Relaxed structures from a DFT study of these cases:
- solid C24H54O3Si3 (SMILES CC(C)(C)[Si]1(C(C)(C)C)O[Si](C(C)(C)C)(C(C)(C)C)O[Si](C(C)(C)C)(C(C)(C)C)O1); molecular crystal, 2 formula units per primitive cell
- gaseous C24H54O3Si3 (SMILES CC(C)(C)[Si]1(C(C)(C)C)O[Si](C(C)(C)C)(C(C)(C)C)O[Si](C(C)(C)C)(C(C)(C)C)O1); 2 formula units per primitive cell

They can include metastable forms, forms that only their symmetry keeps from distorting, and reference structures, such as a clean host or a free molecule. Many lattices were held, and may come from another functional.

The crystal (C24H54O3Si3), relaxed in rev-vdW-DF2 with the lattice free:
{"group": "R-3c", "cell": {"a": 9.965, "c": 48.226}, "sites": [["C", "36f", 0.0036, 0.2893, 0.7829], ["C", "36f", 0.0245, 0.2286, 0.0522], ["C", "36f", 0.0509, 0.233, 0.6917], ["C", "36f", 0.0829, 0.2454, 0.3786], ["H", "36f", 0.0217, 0.1301, 0.8124], ["H", "36f", 0.025, 0.1832, 0.3593], ["H", "36f", 0.0387, 0.4164, 0.3397], ["H", "36f", 0.0406, 0.1596, 0.3954], ["H", "36f", 0.0439, 0.4585, 0.5429], ["H", "36f", 0.0657, 0.1734, 0.4438], ["H", "36f", 0.0702, 0.5183, 0.7348], ["H", "36f", 0.0725, 0.4945, 0.8606], ["H", "36f", 0.0786, 0.2303, 0.0321], ["O", "18e", 0, 0.1545, 0.25], ["Si", "18e", 0, 0.1788, 0.75]]}

A free molecule (24 C, 54 H, 3 O and 3 Si atoms), relaxed in rev-vdW-DF2:
84
pbc="F F F"
H 1.112 -1.923 -3.792
H 0.39 -3.497 -3.369
H 2.151 -3.336 -3.497
H 1.647 -3.532 0.232
H 2.447 -4.283 -1.171
H 0.69 -4.439 -0.957
H 2.9 -1.372 -0.519
H 2.634 -0.733 -2.164
H 3.518 -2.259 -1.924
H -2.825 -4.061 -1.873
H -1.656 -4.036 -0.534
H -1.091 -4.198 -2.217
H -3.03 -2.113 -3.472
H -1.293 -2.166 -3.839
H -2.028 -0.654 -3.27
H -3.077 -0.561 -0.885
H -2.879 -1.955 0.212
H -3.914 -2.085 -1.23
H 2.913 4.333 -0.849
H 1.203 4.547 -1.268
H 1.66 4.051 0.382
H 3.231 2.74 -2.785
H 1.52 2.875 -3.243
H 2.228 1.276 -2.941
H 3.123 0.706 -0.559
H 2.848 1.856 0.777
H 3.971 2.263 -0.542
H -0.881 2.643 -3.399
H -0.197 4.097 -2.628
H -1.946 3.976 -2.896
H -1.68 3.426 0.822
H -2.395 4.446 -0.453
H -0.656 4.545 -0.101
H -2.496 1.164 -2.139
H -3.403 2.618 -1.658
H -2.87 1.466 -0.42
H 2.147 -1.767 4.5
H 0.893 -2.519 3.489
H 0.455 -1.269 4.681
H 2.858 0.632 4.14
H 1.18 1.202 4.273
H 2.14 1.614 2.838
H 2.977 -0.294 1.27
H 2.423 -1.967 1.556
H 3.534 -1.18 2.702
H -2.44 0.855 4.615
H -1.129 1.784 3.855
H -0.759 0.319 4.801
H -3.111 -1.422 3.742
H -1.442 -2.017 3.867
H -2.306 -2.13 2.32
H -3.054 0.056 1.112
H -2.529 1.635 1.757
H -3.706 0.644 2.652
O 0.049 0.153 -1.531
O -0.162 -1.395 0.629
O 0.113 1.242 0.902
C 1.231 -2.821 -3.163
C 1.537 -3.748 -0.842
C 2.673 -1.648 -1.554
C -1.825 -3.699 -1.571
C -2.038 -1.748 -3.148
C -2.974 -1.651 -0.841
C 1.898 3.925 -0.688
C 2.223 2.324 -2.604
C 3.011 1.766 -0.306
C -1.045 3.4 -2.614
C -1.504 3.85 -0.179
C -2.579 1.94 -1.364
C 1.212 -1.567 3.944
C 1.93 0.817 3.568
C 2.664 -1.009 2.04
C -1.47 0.763 4.091
C -2.147 -1.495 3.205
C -2.795 0.602 2.026
C 1.373 -2.458 -1.671
C -1.794 -2.161 -1.683
C 1.884 2.44 -1.104
C -1.28 2.749 -1.235
C 1.486 -0.488 2.877
C -1.669 -0.082 2.816
Si -0.131 -1.437 -1.043
Si 0.188 1.614 -0.727
Si -0.057 -0.177 1.77
